Relaxed structures from a DFT study of Sn on As's site at the coherent twin boundary on (111) in GaAs (F-43m); a rotation twin

They can include metastable forms, forms that only their symmetry keeps from distorting, and reference structures, such as a clean host or a free molecule. Many lattices were held, and may come from another functional. Learned potentials proposed many of the starting structures, and made any amorphous part.

A periodic cell with the fault and a point defect at one site (119 As, 120 Ga and 1 Sn atoms, charge -1), relaxed in r2SCAN:
240
Lattice="12.0318 -6.9465 0 0 13.8931 0 0 0 32.7749" pbc="T T T"
As 6.024 -3.476 2.442
As 10.018 -3.432 2.448
Sn 0 0.001 2.441
As 4.051 -0.011 2.448
As 8.022 0.001 2.435
As 9.996 3.446 2.448
As 2.015 3.515 2.448
As 6.01 3.471 2.442
As 4.011 6.948 2.435
As 7.982 6.936 2.448
As 0.001 6.956 2.442
As 2.036 10.393 2.448
Ga 8.032 -4.635 3.249
Ga 10.02 -1.134 3.25
Ga 4.002 2.312 3.249
Ga 0.001 9.275 3.248
Ga 2.068 -1.191 3.28
Ga 6.04 -1.161 3.25
Ga 8.006 2.299 3.25
Ga 0.001 2.387 3.281
Ga 2.014 5.813 3.25
Ga 5.993 5.786 3.25
Ga 9.966 5.755 3.28
Ga 4.027 9.246 3.25
As 8.024 -4.633 5.711
As 2.038 -1.176 5.74
As 6.019 -1.164 5.714
As 10.031 -1.152 5.713
As 4.008 2.314 5.711
As 8.014 2.316 5.714
As 0 2.353 5.74
As 2.002 5.795 5.714
As 6.013 5.783 5.714
As 9.994 5.77 5.74
As 0 9.266 5.711
As 4.017 9.263 5.714
Ga 10.034 -5.792 6.525
Ga 8.028 -2.314 6.53
Ga 1.999 1.154 6.525
Ga 6.014 1.153 6.53
Ga 10.024 1.163 6.53
Ga 4.005 4.632 6.53
Ga 2.009 8.109 6.53
Ga 6.018 8.099 6.53
Ga 0.001 11.587 6.526
Ga 4.023 -2.322 6.566
Ga 0.001 4.646 6.566
Ga 8.009 4.624 6.566
As 10.026 -5.79 9.005
As 4.021 -2.323 9.033
As 8.025 -2.317 9.007
As 2.004 1.157 9.005
As 6.013 1.153 9.008
As 10.024 1.16 9.007
As 0 4.643 9.033
As 4.006 4.63 9.008
As 8.01 4.624 9.033
As 2.006 8.107 9.007
As 6.017 8.1 9.007
As -0.001 11.577 9.005
Ga 6.023 -1.159 9.834
Ga 10.022 -1.152 9.833
Ga -0.001 2.315 9.824
Ga 4.007 2.313 9.824
Ga 8.016 2.308 9.834
Ga 2.008 5.795 9.834
Ga 6.007 5.787 9.834
Ga 10.025 5.787 9.824
Ga -0.001 9.264 9.824
Ga 4.014 9.254 9.834
Ga 8.023 9.259 9.824
Ga 2.005 12.734 9.824
As 6.019 -1.158 12.29
As 10.023 -1.158 12.289
As 0 2.313 12.283
As 4.01 2.314 12.282
As 8.02 2.31 12.29
As 2.008 5.789 12.29
As 6.012 5.788 12.29
As 10.026 5.787 12.283
As -0.001 9.26 12.282
As 4.01 9.257 12.29
As 8.02 9.26 12.282
As 2.004 12.734 12.283
Ga 10.026 -3.476 13.098
Ga 4.009 -0.002 13.099
Ga 8.02 -0.002 13.11
Ga 2.004 3.471 13.098
Ga 6.014 3.471 13.1
Ga 10.026 3.472 13.098
Ga -0.001 6.945 13.1
Ga 4.01 6.945 13.11
Ga 8.021 6.945 13.098
Ga 2.004 10.418 13.098
Ga 6.016 10.417 13.1
Ga -0.001 13.891 13.1
As 10.026 -3.476 15.556
As 4.01 -0.002 15.556
As 8.021 -0.002 15.564
As 2.005 3.471 15.556
As 6.015 3.471 15.557
As 10.026 3.472 15.556
As 0 6.945 15.557
As 4.01 6.945 15.564
As 8.021 6.945 15.556
As 2.005 10.418 15.556
As 6.016 10.418 15.557
As 0 13.891 15.557
Ga 8.021 -2.319 16.376
Ga 2.004 1.155 16.375
Ga 6.014 1.156 16.376
Ga 10.027 1.157 16.376
Ga -0.001 4.629 16.373
Ga 4.01 4.627 16.376
Ga 8.02 4.629 16.374
Ga 2.003 8.103 16.376
Ga 6.017 8.103 16.376
Ga 10.026 8.102 16.375
Ga -0.001 11.575 16.375
Ga 4.01 11.575 16.374
As 10.027 -5.789 18.83
As 4.01 -2.316 18.829
As 8.021 -2.317 18.83
As 2.006 1.157 18.83
As 6.015 1.158 18.83
As 10.027 1.158 18.83
As 0 4.63 18.829
As 4.011 4.629 18.83
As 8.022 4.631 18.83
As 2.005 8.104 18.83
As 6.017 8.104 18.83
As 0 11.577 18.83
Ga 2.005 -1.158 19.649
Ga 6.016 -1.158 19.647
Ga 10.026 -1.158 19.647
Ga 0 2.315 19.648
Ga 8.021 2.314 19.647
Ga 2.005 5.788 19.647
Ga 6.015 5.788 19.647
Ga 10.027 5.788 19.649
Ga 4.011 9.261 19.647
Ga 8.021 -4.632 19.651
Ga 4.01 2.315 19.65
Ga 0 9.261 19.65
As 8.021 -4.63 22.102
As 2.006 -1.157 22.1
As 6.017 -1.156 22.098
As 10.026 -1.157 22.098
As 0.001 2.316 22.1
As 4.012 2.317 22.101
As 8.023 2.315 22.098
As 2.007 5.789 22.098
As 6.016 5.791 22.098
As 10.028 5.79 22.1
As 0.001 9.262 22.101
As 4.011 9.262 22.098
Ga 6.013 -3.471 22.923
Ga 10.027 -3.472 22.925
Ga 0.001 0.001 22.929
Ga 4.012 0 22.925
Ga 8.021 0 22.927
Ga 2.005 3.475 22.925
Ga 6.019 3.475 22.923
Ga 10.026 3.473 22.925
Ga 0 6.943 22.922
Ga 4.011 6.947 22.927
Ga 8.021 6.946 22.926
Ga 2.006 10.42 22.925
As 6.009 -3.467 25.385
As 10.027 -3.472 25.389
As 0.002 0.002 25.393
As 4.013 0.003 25.389
As 8.023 0.002 25.393
As 2.008 3.475 25.389
As 6.026 3.48 25.385
As 10.029 3.474 25.389
As 0.002 6.939 25.384
As 4.012 6.948 25.393
As 8.022 6.949 25.389
As 2.006 10.421 25.389
Ga 8.014 -4.624 26.201
Ga 2.009 -1.157 26.216
Ga 6.016 -1.154 26.217
Ga 10.028 -1.158 26.216
Ga 0.002 2.319 26.216
Ga 4.022 2.323 26.201
Ga 8.026 2.318 26.217
Ga 2.008 5.788 26.217
Ga 6.019 5.793 26.217
Ga 10.027 5.79 26.216
Ga 0.002 9.253 26.201
Ga 4.01 9.264 26.217
As 8.006 -4.62 28.643
As 4.028 2.327 28.643
As 0.001 9.245 28.643
As 2.005 -1.155 28.662
As 6.014 -1.153 28.667
As 10.027 -1.16 28.666
As 0.001 2.316 28.662
As 8.026 2.319 28.667
As 2.007 5.787 28.666
As 6.02 5.794 28.667
As 10.029 5.791 28.662
As 4.008 9.266 28.666
Ga 10.006 -5.774 29.464
Ga 4.008 -2.311 29.491
Ga 8.019 -2.313 29.487
Ga 2.029 1.173 29.464
Ga 6.02 1.164 29.487
Ga 10.03 1.156 29.487
Ga 0.002 4.628 29.49
Ga 4.016 4.634 29.487
Ga 8.027 4.636 29.491
Ga 2.005 8.103 29.487
Ga 6.015 8.11 29.487
Ga 0.002 11.554 29.464
As 10.015 -5.78 31.896
As 4.009 -2.312 31.944
As 8.023 -2.316 31.939
As 2.019 1.167 31.896
As 6.016 1.16 31.939
As 10.029 1.16 31.939
As 0.001 4.629 31.943
As 4.011 4.631 31.939
As 8.025 4.635 31.944
As 2.005 8.107 31.939
As 6.018 8.107 31.939
As 0.001 11.565 31.896
Ga 0.001 0.002 32.682
Ga 6.015 -3.47 32.762
Ga 10.028 -3.48 32.765
Ga 4.005 0.007 32.765
Ga 8.023 0.002 32.754
Ga 2.007 3.467 32.765
Ga 6.019 3.476 32.762
Ga 10.035 3.479 32.765
Ga 0.001 6.946 32.762
Ga 4.011 6.949 32.754
Ga 8.029 6.954 32.765
Ga 1.999 10.426 32.765

A periodic cell with the fault and a point defect at one site (119 As, 120 Ga and 1 Sn atoms, charge -1), relaxed in r2SCAN:
240
Lattice="12.0318 -6.9465 0 0 13.8931 0 0 0 32.7749" pbc="T T T"
As 10.026 -3.477 2.442
As 4.01 -0.003 2.442
As 8.021 -0.003 2.434
As 2.005 3.47 2.442
As 6.016 3.47 2.44
As 10.026 3.47 2.442
As 0 6.943 2.44
As 4.01 6.944 2.434
As 8.021 6.943 2.442
As 2.005 10.417 2.442
As 6.015 10.417 2.44
As 0 13.89 2.442
Ga 6.018 -1.16 3.257
Ga 10.025 -1.16 3.257
Ga 0 2.312 3.263
Ga 4.012 2.313 3.261
Ga 8.021 2.31 3.257
Ga 2.007 5.787 3.257
Ga 6.014 5.787 3.257
Ga 10.027 5.786 3.263
Ga 0 9.258 3.26
Ga 4.011 9.257 3.257
Ga 8.021 9.26 3.261
Ga 2.005 12.733 3.264
As 6.023 -1.16 5.706
As 10.025 -1.159 5.706
As 0.002 2.313 5.712
As 4.014 2.313 5.71
As 8.022 2.307 5.706
As 2.011 5.788 5.706
As 6.013 5.787 5.706
As 10.027 5.784 5.712
As 0.002 9.257 5.71
As 4.013 9.254 5.706
As 8.022 9.259 5.711
As 2.008 12.731 5.712
Ga 8.025 -2.32 6.54
Ga 2.01 1.156 6.54
Ga 6.017 1.153 6.54
Ga 10.029 1.155 6.54
Ga 0.003 4.636 6.523
Ga 4.012 4.627 6.54
Ga 8.016 4.623 6.524
Ga 2.008 8.102 6.54
Ga 6.019 8.1 6.54
Ga 10.027 8.102 6.54
Ga 0.002 11.572 6.54
Ga 4.021 11.57 6.524
As 10.032 -5.793 9.001
As 4.03 -2.328 8.981
As 8.029 -2.32 9.004
As 2.008 1.153 9
As 6.016 1.151 9.004
As 10.029 1.158 9.004
As 0.004 4.646 8.98
As 4.01 4.627 9.004
As 8.008 4.618 8.981
As 2.01 8.105 9.004
As 6.022 8.098 9.004
As 0.004 11.576 9
Ga 2.031 -1.174 9.805
Ga 6.022 -1.165 9.827
Ga 10.032 -1.158 9.827
Ga 0.004 2.337 9.805
Ga 4.009 2.31 9.83
Ga 8.02 2.311 9.827
Ga 2.007 5.789 9.827
Ga 6.016 5.782 9.827
Ga 10.008 5.772 9.805
Ga 0.003 9.264 9.831
Ga 4.018 9.258 9.827
Ga 8.029 9.256 9.831
As 2.022 -1.166 12.236
As 0.004 2.327 12.236
As 10.019 5.781 12.236
As 8.029 -4.635 12.282
As 6.019 -1.16 12.277
As 10.032 -1.161 12.277
As 4.012 2.312 12.282
As 8.026 2.316 12.277
As 2.009 5.786 12.277
As 6.022 5.787 12.277
As 0.004 9.265 12.282
As 4.015 9.263 12.277
Ga 0.004 -0.002 13.022
Ga 6.022 -3.476 13.1
Ga 10.038 -3.479 13.104
Ga 4.008 -0.006 13.103
Ga 8.026 -0.001 13.092
Ga 2.002 3.468 13.103
Ga 6.018 3.471 13.1
Ga 10.03 3.48 13.104
Ga 0.004 6.947 13.099
Ga 4.015 6.945 13.092
Ga 8.032 6.94 13.104
Ga 2.01 10.427 13.104
As 8.025 0.001 15.547
As 4.014 6.949 15.547
As 6.013 -3.468 15.555
As 10 -3.443 15.561
Sn 0.003 0.002 15.555
As 4.054 0.014 15.56
As 10.021 3.434 15.561
As 2.04 3.504 15.56
As 6.026 3.479 15.555
As 0.003 6.941 15.554
As 7.985 6.961 15.561
As 2.017 10.382 15.561
Ga 9.969 -5.752 16.395
Ga 4.004 -2.308 16.361
Ga 8.009 -2.296 16.364
Ga 10.022 1.137 16.364
Ga 2.069 1.194 16.394
Ga 6.043 1.163 16.364
Ga 0.003 4.622 16.361
Ga 8.034 4.638 16.361
Ga 4.029 4.651 16.364
Ga 2.016 8.084 16.364
Ga 5.996 8.11 16.365
Ga 0.002 11.509 16.395
As 4.008 -2.31 18.824
As 8.016 -2.312 18.829
As 6.02 1.167 18.829
As 10.03 1.156 18.829
As 0.001 4.631 18.824
As 4.017 4.635 18.829
As 8.025 4.636 18.825
As 2.003 8.103 18.829
As 6.013 8.113 18.829
As 9.995 -5.767 18.857
As 2.038 1.18 18.855
As 0 11.544 18.856
Ga 6.013 -1.151 19.639
Ga 10.025 -1.159 19.639
Ga 1.998 -1.15 19.635
Ga 0 2.311 19.635
Ga 8.026 2.319 19.64
Ga 2.007 5.788 19.639
Ga 6.018 5.796 19.64
Ga 10.034 5.796 19.636
Ga 4.006 9.266 19.64
Ga 8.009 -4.621 19.674
Ga 4.023 2.326 19.673
Ga 0 9.252 19.674
As 8.007 -4.62 22.126
As 12.03 -4.627 22.1
As 2.004 -1.154 22.1
As 6.012 -1.152 22.102
As 10.024 -1.156 22.102
As 4.02 2.327 22.126
As 8.021 2.321 22.102
As 12.029 2.306 22.126
As 2.003 5.791 22.102
As 6.015 5.795 22.102
As 10.023 5.793 22.101
As 4.006 9.268 22.102
Ga 12.029 -6.943 22.921
Ga 6.004 -3.464 22.935
Ga 10.024 -3.471 22.925
Ga 4.007 0.004 22.925
Ga 8.018 0.004 22.922
Ga 12.029 -0.007 22.935
Ga 2.002 3.476 22.925
Ga 6.022 3.482 22.935
Ga 10.024 3.478 22.926
Ga 4.007 6.951 22.922
Ga 8.019 6.95 22.926
Ga 2.002 10.425 22.925
As 12.028 -6.944 25.396
As 6.008 -3.468 25.405
As 10.023 -3.47 25.399
As 4.007 0.003 25.398
As 8.017 0.003 25.396
As 12.028 -0.001 25.405
As 2.001 3.476 25.399
As 6.016 3.479 25.405
As 10.022 3.477 25.399
As 4.007 6.95 25.396
As 8.017 6.949 25.399
As 2.002 10.423 25.399
Ga 8.017 -4.627 26.214
Ga 12.028 -4.629 26.216
Ga 2.001 -1.154 26.216
Ga 6.012 -1.152 26.219
Ga 10.021 -1.156 26.219
Ga 4.008 2.319 26.214
Ga 8.02 2.318 26.219
Ga 12.028 2.318 26.214
Ga 2.004 5.791 26.219
Ga 6.013 5.794 26.219
Ga 10.024 5.793 26.217
Ga 4.005 9.265 26.219
As 8.018 -4.63 28.67
As 12.028 -4.631 28.672
As 2.001 -1.157 28.672
As 6.012 -1.156 28.673
As 10.022 -1.157 28.673
As 4.006 2.316 28.67
As 8.018 2.316 28.673
As 12.028 2.317 28.67
As 2.002 5.789 28.673
As 6.012 5.791 28.673
As 10.023 5.79 28.672
As 4.006 9.262 28.673
Ga 10.023 -5.788 29.489
Ga 4.007 -2.314 29.489
Ga 8.018 -2.316 29.489
Ga 12.028 -2.315 29.488
Ga 2.002 1.159 29.489
Ga 6.012 1.16 29.489
Ga 10.024 1.159 29.488
Ga 4.007 4.631 29.489
Ga 8.018 4.632 29.489
Ga 12.028 4.632 29.489
Ga 2.001 8.106 29.489
Ga 6.013 8.106 29.489
As 8.019 -2.318 31.943
As 12.029 -2.317 31.944
As 2.003 1.156 31.944
As 6.013 1.157 31.943
As 10.025 1.157 31.943
As 4.008 4.629 31.943
As 8.019 4.63 31.944
As 12.03 4.63 31.944
As 2.002 8.104 31.943
As 6.015 8.103 31.943
As 10.024 8.103 31.944
As 4.008 11.576 31.944
Ga 10.025 -3.475 32.763
Ga 4.008 -0.001 32.763
Ga 8.019 -0.001 32.757
Ga 12.03 -0.001 32.762
Ga 2.003 3.472 32.763
Ga 6.014 3.472 32.763
Ga 10.025 3.472 32.763
Ga 4.009 6.945 32.758
Ga 8.02 6.945 32.764
Ga 12.03 6.945 32.764
Ga 2.003 10.419 32.764
Ga 6.014 10.419 32.763
